Relaxed point defects in Zr3Ge5 (Cmcm)

Each is one defect in a periodic cell, named by the atoms that it adds and removes. Nearby atoms may have rearranged, and its site needn't be the most stable one. Unless it was free, the lattice is the bulk crystal's, which may come from another functional.

One Zr vacancy (Ge50Zr29), relaxed in r2SCAN:
79
Lattice="3.8222 0 -7.5632 0 0 -18.908 5.7334 20.3742 -15.1264" pbc="T T T"
Ge 7.644 19.495 -36.87
Ge 7.649 16.553 -34.979
Zr 7.636 14.38 -33.087
Ge 5.737 16.558 -33.089
Ge 7.645 19.495 -33.088
Ge 5.728 13.603 -31.2
Ge 7.648 16.55 -31.192
Zr 5.733 18.755 -31.196
Zr 5.747 9.057 -29.327
Ge 5.728 11.832 -29.305
Zr 7.644 14.364 -29.307
Ge 5.736 16.555 -29.306
Ge 7.645 19.494 -29.307
Zr 3.805 11.314 -27.426
Ge 5.734 13.533 -27.359
Ge 7.641 16.549 -27.417
Zr 5.734 18.757 -27.418
Ge 3.952 8.555 -27.333
Zr 3.823 1.622 -25.524
Ge 3.841 6.804 -25.529
Ge 5.731 11.432 -25.527
Zr 7.653 14.38 -25.527
Ge 5.733 16.559 -25.525
Ge 7.646 19.494 -25.527
Ge 3.969 8.548 -23.735
Ge 5.731 13.533 -23.691
Ge 3.81 3.822 -23.636
Zr 1.906 6.008 -23.635
Zr 3.808 11.309 -23.627
Ge 7.641 16.552 -23.632
Zr 5.734 18.758 -23.634
Zr 7.634 14.37 -21.754
Zr 3.822 1.625 -21.743
Ge 1.909 3.832 -21.74
Ge 3.823 6.857 -21.744
Zr 5.723 9.058 -21.724
Ge 5.734 11.832 -21.748
Ge 5.733 16.554 -21.745
Ge 7.644 19.494 -21.744
Ge 1.912 0.881 -19.853
Ge 3.832 3.822 -19.852
Zr 1.917 6.008 -19.858
Zr 3.834 11.31 -19.863
Ge 5.739 13.602 -19.851
Ge 7.645 16.549 -19.852
Zr 5.735 18.753 -19.855
Ge 3.682 8.548 -19.754
Zr 3.821 1.62 -17.962
Ge 1.911 3.816 -17.965
Ge 3.805 6.802 -17.959
Ge 5.721 11.81 -17.964
Zr 7.654 14.37 -17.952
Ge 5.732 16.558 -17.964
Zr 5.743 9.046 -17.949
Ge 3.697 8.552 -16.155
Ge 1.91 0.881 -16.071
Ge 3.827 3.818 -16.08
Zr 1.908 6.007 -16.067
Zr 3.835 11.313 -16.064
Ge 5.733 13.606 -16.072
Zr 5.734 18.757 -16.072
Zr 3.822 1.622 -14.18
Ge 1.913 3.831 -14.19
Ge 3.829 6.808 -14.206
Zr 5.728 9.046 -14.193
Ge 5.742 11.812 -14.18
Ge 1.912 0.88 -12.29
Ge 3.821 3.824 -12.289
Zr 1.918 6.008 -12.291
Ge 3.824 8.517 -12.29
Zr 3.82 11.294 -12.291
Zr 3.823 1.623 -10.399
Ge 1.915 3.821 -10.407
Ge 3.816 6.809 -10.374
Ge 1.912 0.879 -8.508
Ge 3.816 3.818 -8.499
Zr 1.911 5.993 -8.509
Ge 1.907 3.821 -6.613
Ge 1.911 0.88 -4.727

One Ge vacancy (Ge49Zr30), relaxed in r2SCAN:
79
Lattice="3.8222 0 -7.5632 0 0 -18.908 5.7334 20.3742 -15.1264" pbc="T T T"
Ge 7.636 19.488 -36.879
Ge 7.719 16.558 -34.929
Ge 5.678 16.571 -33.155
Zr 7.592 14.362 -33.091
Ge 7.688 19.382 -33.088
Ge 7.695 16.549 -31.271
Ge 5.726 13.631 -31.194
Zr 5.726 18.752 -31.196
Ge 5.798 16.551 -29.363
Zr 5.737 9.091 -29.311
Ge 5.73 11.865 -29.301
Zr 7.645 14.347 -29.307
Ge 7.644 19.48 -29.307
Zr 5.734 18.744 -27.478
Ge 3.827 8.552 -27.418
Zr 3.828 11.319 -27.413
Ge 5.735 13.71 -27.382
Ge 7.594 16.547 -27.34
Zr 3.817 1.608 -25.53
Ge 3.822 6.77 -25.526
Zr 5.735 9.097 -25.526
Ge 5.732 11.875 -25.526
Zr 7.697 14.361 -25.524
Ge 7.6 19.378 -25.526
Ge 5.732 13.711 -23.67
Ge 7.57 16.558 -23.683
Ge 3.822 3.801 -23.635
Zr 1.91 5.994 -23.635
Ge 3.826 8.552 -23.637
Zr 3.826 11.321 -23.637
Zr 5.734 18.744 -23.574
Ge 5.734 11.866 -21.752
Zr 3.825 1.604 -21.744
Ge 1.911 3.806 -21.744
Ge 3.823 6.772 -21.745
Zr 5.733 9.092 -21.741
Zr 7.642 14.374 -21.74
Ge 5.669 16.55 -21.686
Ge 7.651 19.488 -21.734
Ge 3.823 3.804 -19.854
Zr 1.911 5.996 -19.854
Ge 3.823 8.551 -19.852
Zr 3.816 11.321 -19.854
Ge 5.742 13.631 -19.858
Ge 7.645 16.555 -19.852
Zr 5.74 18.752 -19.855
Ge 1.919 0.835 -19.834
Zr 3.821 1.61 -17.962
Ge 1.909 3.808 -17.965
Ge 3.822 6.769 -17.963
Zr 5.734 9.093 -17.963
Ge 5.732 11.863 -17.963
Zr 7.647 14.373 -17.966
Ge 5.789 16.57 -17.896
Ge 1.914 0.837 -16.09
Ge 3.821 3.805 -16.071
Zr 1.912 5.995 -16.073
Ge 3.823 8.551 -16.07
Zr 3.814 11.319 -16.077
Ge 5.733 13.641 -16.072
Zr 5.733 18.766 -16.072
Zr 3.818 1.604 -14.179
Ge 1.91 3.809 -14.183
Ge 3.825 6.77 -14.183
Zr 5.737 9.093 -14.181
Ge 5.732 11.863 -14.182
Ge 1.907 0.836 -12.271
Ge 3.82 3.802 -12.29
Zr 1.912 5.994 -12.293
Ge 3.825 8.542 -12.291
Zr 3.821 11.304 -12.291
Zr 3.826 1.607 -10.394
Ge 1.913 3.808 -10.401
Ge 3.82 6.769 -10.399
Ge 1.902 0.834 -8.529
Ge 3.821 3.8 -8.509
Zr 1.912 5.994 -8.509
Ge 1.91 3.806 -6.621
Ge 1.911 0.88 -4.726
